Relaxed surfaces of GdFeIn12Se21 (P1)

Miller indices refer to the conventional cell with roughly a = 10.5 Å, b = 10.6 Å, c = 9.6 Å, alpha = 89.4°, beta = 90.2°, gamma = 120.6°. A slab's termination, or an adsorbate's site, needn't be the most stable one. Unless it was free, the lattice is the bulk crystal's, which may come from another functional.

A (011) slab (2 Fe, 2 Gd, 24 In and 42 Se atoms), relaxed in r2SCAN+rVV10 with the first 30 atoms held:
70
Lattice="10.4885 0 0 5.3552 13.1996 0 0 0 29.9168" pbc="T T F"
In 12.739 8.039 12.152
Se 10.84 5.155 12.291
Se 8.245 0.652 12.459
Se 10.411 9.197 12.751
In 5.959 1.888 12.855
In 8.945 7.044 13.053
Se 7.123 4.228 13.342
Se 9.666 13.15 13.337
Se 6.652 8.272 13.643
In 1.996 1.148 13.96
In 5.146 6.152 14.004
Se 3.288 3.492 14.346
Se 6.023 12.053 14.348
Se 13.404 7.48 14.683
In 8.878 0.094 15.016
In 11.957 5.357 15.122
Se 12.644 11.219 15.19
Se 10.195 2.409 15.265
Se 9.601 6.439 15.569
In 8.023 4.325 15.931
Gd 10.282 12.555 16.042
Se 8.729 10.146 16.076
Se 6.408 1.789 16.162
Se 5.846 5.753 16.556
Fe 6.789 11.467 16.562
In 4.387 3.621 16.917
Se 2.43 0.468 17.137
Se 5.266 9.593 17.08
Se 2.089 4.761 17.643
In 13.389 10.616 17.639
Se 6.017 5.006 7.598
Se 4.819 8.73 8.347
Se 2.106 4.551 8.43
In 4.078 6.285 8.696
Se 8.833 3.2 9.33
Se 11.448 8.143 9.359
In 13.356 10.094 9.377
Se 11.644 11.95 9.362
Gd 10.218 5.674 9.609
Fe 6.808 4.449 9.699
Se 7.563 10.904 10.125
In 9.982 10.228 10.333
Se 5.299 2.591 10.391
Se 7.689 6.649 10.497
In 2.915 3.586 10.765
In 6.191 8.964 11.043
Se 1.353 1.608 11.406
Se 3.918 6.01 11.418
Se 14.356 10.07 11.819
In 9.511 2.853 11.866
In 11.01 2.69 17.85
Se 14.457 13.053 17.937
Se 12.135 8.389 18.233
In 9.714 9.497 18.421
Se 8.731 3.904 18.474
In 7.272 1.748 18.833
Se 10.91 11.859 18.836
Se 4.927 2.838 19.41
In 6.082 8.9 19.533
Se 8.409 7.83 19.714
In 3.337 0.766 19.814
Se 1.061 2.018 20.344
In 15.458 13.015 20.415
Se 4.62 7.015 20.517
In 13.151 8.526 20.65
Se 6.557 11.122 20.785
Se 7.899 0.865 21.335
In 11.466 12.119 21.454
Se 9.279 13.136 22.155
Se 12.48 10.031 22.5

A (011) slab (2 Fe, 2 Gd, 24 In and 42 Se atoms), relaxed in r2SCAN+rVV10 with the first 24 atoms held:
70
Lattice="10.4885 0 0 5.3552 13.1996 0 0 0 29.003" pbc="T T F"
In 6.029 2.03 12.189
Se 6.81 7.929 12.435
Se 9.471 12.391 12.422
Se 3.763 3.278 12.801
In 4.48 9.143 12.914
In 2.301 1.133 13.164
Se 5.757 11.449 13.303
Se 3.162 6.945 13.471
Se 10.462 2.291 13.763
In 11.365 8.182 13.866
In 8.996 0.138 14.064
Se 9.716 6.244 14.348
Se 12.529 10.521 14.354
Se 6.703 1.366 14.655
In 7.402 7.442 14.971
In 10.551 12.446 15.015
Se 6.074 5.147 15.36
Se 8.693 9.786 15.357
Se 2.966 0.574 15.695
In 3.795 6.387 16.028
In 6.874 11.651 16.133
Se 2.206 4.313 16.201
Se 5.112 8.703 16.276
Se 15.007 12.733 16.58
Se 14.826 12.686 7.697
Se 2.279 4.166 7.787
Se 8.627 6.811 8.466
In 10.556 5.183 8.663
Se 11.17 11.369 8.735
In 7.406 0.345 8.804
Se 8.839 2.999 8.959
Se 4.638 5.754 9.401
Se 7.561 10.648 9.432
Se 5.289 1.788 9.49
In 7.133 5.03 9.59
In 9.098 12.8 9.77
Gd 5.209 12.041 10.2
In 2.962 3.928 10.365
Se 14.179 9.562 10.427
Se 1.577 1.173 10.505
Fe 12.158 10.769 10.824
Se 11.343 5.293 11.212
Se 10.665 8.932 11.439
In 9.717 3.278 11.469
Se 13.157 13 11.523
In 8.296 9.992 11.864
Se 7.391 4.297 12.155
In 13.564 10.52 16.876
Se 11.594 8.113 17.006
Gd 10.225 5.463 17.098
Se 8.822 2.982 17.153
Fe 7.024 4.683 17.507
Se 11.32 12.027 17.587
Se 7.908 6.975 17.877
In 9.648 9.756 17.986
In 7.119 1.133 18.497
In 3.143 3.702 18.554
Se 7.445 10.994 18.695
Se 5.702 3.251 18.958
In 5.924 8.804 19.027
Se 3.935 6.208 19.053
In 12.612 7.97 19.439
In 10.092 2.583 19.537
Se 14.136 10.119 19.467
Se 1.997 1.742 19.611
Se 10.588 5.16 20.105
In 8.797 6.995 20.425
Se 8.584 0.79 20.527
Se 10.491 9.039 20.502
Se 6.606 7.804 21.339
